Relaxed point defects in Ti6Re5Ir (Immm)

Each is one defect in a periodic cell, named by the atoms that it adds and removes. Nearby atoms may have rearranged, and its site needn't be the most stable one. Unless it was free, the lattice is the bulk crystal's, which may come from another functional.

One Ti vacancy (Ir5Re25Ti29), relaxed in r2SCAN:
59
Lattice="6.5852 3.0964 -6.5796 6.5852 3.0964 6.5796 -4.3901 -12.3857 0" pbc="T T T"
Re 2.187 -9.26 -4.353
Re 2.197 -6.206 -4.369
Ti 4.39 -4.635 -4.379
Ti 4.399 -1.553 -4.374
Re 6.603 0.028 -4.369
Ti 4.391 1.554 -4.37
Ti 4.39 -7.775 -4.344
Re 0.029 -9.275 -2.179
Re 2.193 -7.708 -2.236
Re 0.04 -6.217 -2.192
Re 4.351 -6.215 -2.191
Ti 6.591 -4.65 -2.198
Ti 2.199 -4.623 -2.2
Re 4.391 -3.095 -2.191
Ti 2.198 -1.535 -2.201
Ti 6.582 -1.533 -2.199
Re 4.4 0.015 -2.182
Re 8.784 -0.015 -2.185
Ti 6.626 1.585 -2.186
Ir -2.2 -9.298 0.011
Ir 2.185 -9.277 -0.004
Ti 4.387 -7.773 -0.048
Ti -0.015 -7.736 0.023
Re 2.2 -6.22 -0.019
Re 6.572 -6.209 -0.013
Ti 0.007 -4.657 0.003
Ti 4.39 -4.664 0.001
Ti 8.783 -4.658 0.005
Ir 2.2 -3.099 0.013
Ir 6.594 -3.093 0.003
Ti 0.003 -1.54 -0.002
Ti 4.391 -1.54 0.003
Ti 8.784 -1.528 -0.003
Re 2.188 -0.005 0.025
Re 6.6 0.023 -0.009
Ti 4.385 1.534 0.007
Ti 8.787 1.558 -0.025
Ir 10.984 3.096 0.012
Re -0.016 -9.302 2.216
Ti 2.197 -7.736 2.206
Re 0.009 -6.189 2.188
Re 4.393 -6.204 2.18
Ti 2.203 -4.651 2.204
Ti 6.565 -4.656 2.181
Re 4.39 -3.086 2.21
Ti 2.198 -1.532 2.217
Ti 6.583 -1.542 2.204
Re 4.399 -0.003 2.18
Re 8.784 -0.002 2.174
Ti 6.587 1.54 2.21
Re 8.78 3.094 2.175
Ti 4.39 -7.754 4.383
Re 2.2 -6.199 4.387
Ti 4.403 -4.638 4.379
Ti 4.357 -1.528 4.38
Re 6.57 -0.01 4.391
Ti 4.373 1.527 4.382
Re 6.578 3.087 4.396
Re 4.393 -3.08 6.563

One Re vacancy (Ir5Re24Ti30), relaxed in r2SCAN:
59
Lattice="6.5852 3.0964 -6.5796 6.5852 3.0964 6.5796 -4.3901 -12.3857 0" pbc="T T T"
Re 2.183 -9.288 -4.405
Ti 4.389 -7.761 -4.364
Re 2.205 -6.204 -4.372
Ti 4.389 -4.635 -4.383
Ti 4.395 -1.554 -4.378
Re 6.603 0.015 -4.368
Ti 4.391 1.551 -4.373
Re 0.018 -9.291 -2.195
Ti 2.213 -7.751 -2.199
Re 0 -6.193 -2.187
Re 4.388 -6.172 -2.188
Ti 2.192 -4.651 -2.202
Ti 6.588 -4.652 -2.198
Re 4.387 -3.088 -2.195
Ti 2.194 -1.54 -2.202
Ti 6.583 -1.541 -2.198
Re 4.4 0.006 -2.186
Re 8.782 -0.021 -2.188
Ti 6.609 1.569 -2.195
Ir -2.196 -9.296 0.008
Ir 2.183 -9.289 0.013
Ti 4.388 -7.757 -0.033
Ti -0.004 -7.731 0.001
Re 2.204 -6.209 -0.008
Re 6.571 -6.209 -0.011
Ti 0.004 -4.655 0.001
Ti 4.392 -4.66 0.007
Ti 8.782 -4.652 0.003
Ir 2.196 -3.09 0.008
Ir 6.585 -3.096 0.003
Ti 0.004 -1.537 -0.001
Ti 4.389 -1.541 0.003
Ti 8.779 -1.533 0.007
Re 2.195 0 0.015
Re 6.599 0.016 -0.011
Re 10.966 0.016 -0.008
Ti 4.387 1.537 -0.001
Ti 8.782 1.564 -0.033
Ir 10.988 3.096 0.013
Re -0.018 -9.304 2.212
Ti 2.19 -7.735 2.202
Re 0 -6.193 2.188
Re 4.391 -6.2 2.177
Ti 2.196 -4.654 2.197
Ti 6.586 -4.65 2.205
Re 4.38 -3.085 2.207
Ti 2.196 -1.528 2.216
Ti 6.584 -1.543 2.205
Re 4.402 -0.001 2.174
Re 8.78 0.007 2.177
Ti 6.584 1.545 2.207
Re 8.78 3.096 2.177
Ti 4.391 -7.75 4.378
Re 2.198 -6.202 4.385
Ti 4.393 -4.638 4.378
Ti 4.372 -1.539 4.38
Re 6.567 0.001 4.385
Ti 4.366 1.528 4.384
Re 6.575 3.09 4.394

One Ir vacancy (Ir4Re25Ti30), relaxed in r2SCAN:
59
Lattice="6.5852 3.0964 -6.5796 6.5852 3.0964 6.5796 -4.3901 -12.3857 0" pbc="T T T"
Re 2.207 -9.276 -4.404
Ti 4.391 -7.729 -4.406
Re 2.178 -6.192 -4.366
Ti 4.389 -4.656 -4.406
Ti 4.392 -1.55 -4.375
Re 6.585 0 -4.382
Ti 4.39 1.554 -4.377
Re 0.017 -9.29 -2.213
Ti 2.201 -7.736 -2.196
Re -0.012 -6.206 -2.176
Re 4.39 -6.193 -2.203
Ti 2.195 -4.65 -2.203
Ti 6.579 -4.65 -2.196
Re 4.389 -3.104 -2.209
Ti 2.194 -1.547 -2.205
Ti 6.58 -1.54 -2.198
Re 4.383 0.008 -2.178
Re 8.787 -0.008 -2.178
Ti 6.59 1.54 -2.198
Re 8.781 3.104 -2.209
Ti -0.028 -7.758 0
Ti 4.39 -7.726 0
Re 2.187 -6.203 0
Re 6.593 -6.183 0
Ti 0.005 -4.656 0
Ti 4.391 -4.659 0
Ti 8.809 -4.627 0
Ir 2.197 -3.111 0
Ir 6.586 -3.095 0
Ti 8.806 -1.551 0
Ti -0.005 -1.537 0
Ti 4.391 -1.542 0
Re 2.194 -0.023 0
Re 6.585 0 0
Re 10.976 0.023 0
Ti 8.78 1.542 0
Ti 4.364 1.551 0
Ir 6.584 3.095 0
Ir 10.973 3.111 0
Re 0.017 -9.29 2.213
Ti 2.201 -7.736 2.196
Re -0.012 -6.206 2.176
Re 4.39 -6.193 2.203
Ti 2.195 -4.65 2.203
Ti 6.579 -4.65 2.196
Re 4.389 -3.104 2.209
Ti 2.194 -1.547 2.205
Ti 6.58 -1.54 2.198
Re 4.383 0.008 2.178
Re 8.787 -0.008 2.178
Ti 6.59 1.54 2.198
Re 8.781 3.104 2.209
Re 2.207 -9.276 4.404
Ti 4.391 -7.729 4.406
Re 2.178 -6.192 4.366
Ti 4.389 -4.656 4.406
Ti 4.392 -1.55 4.375
Re 6.585 0 4.382
Ti 4.39 1.554 4.377
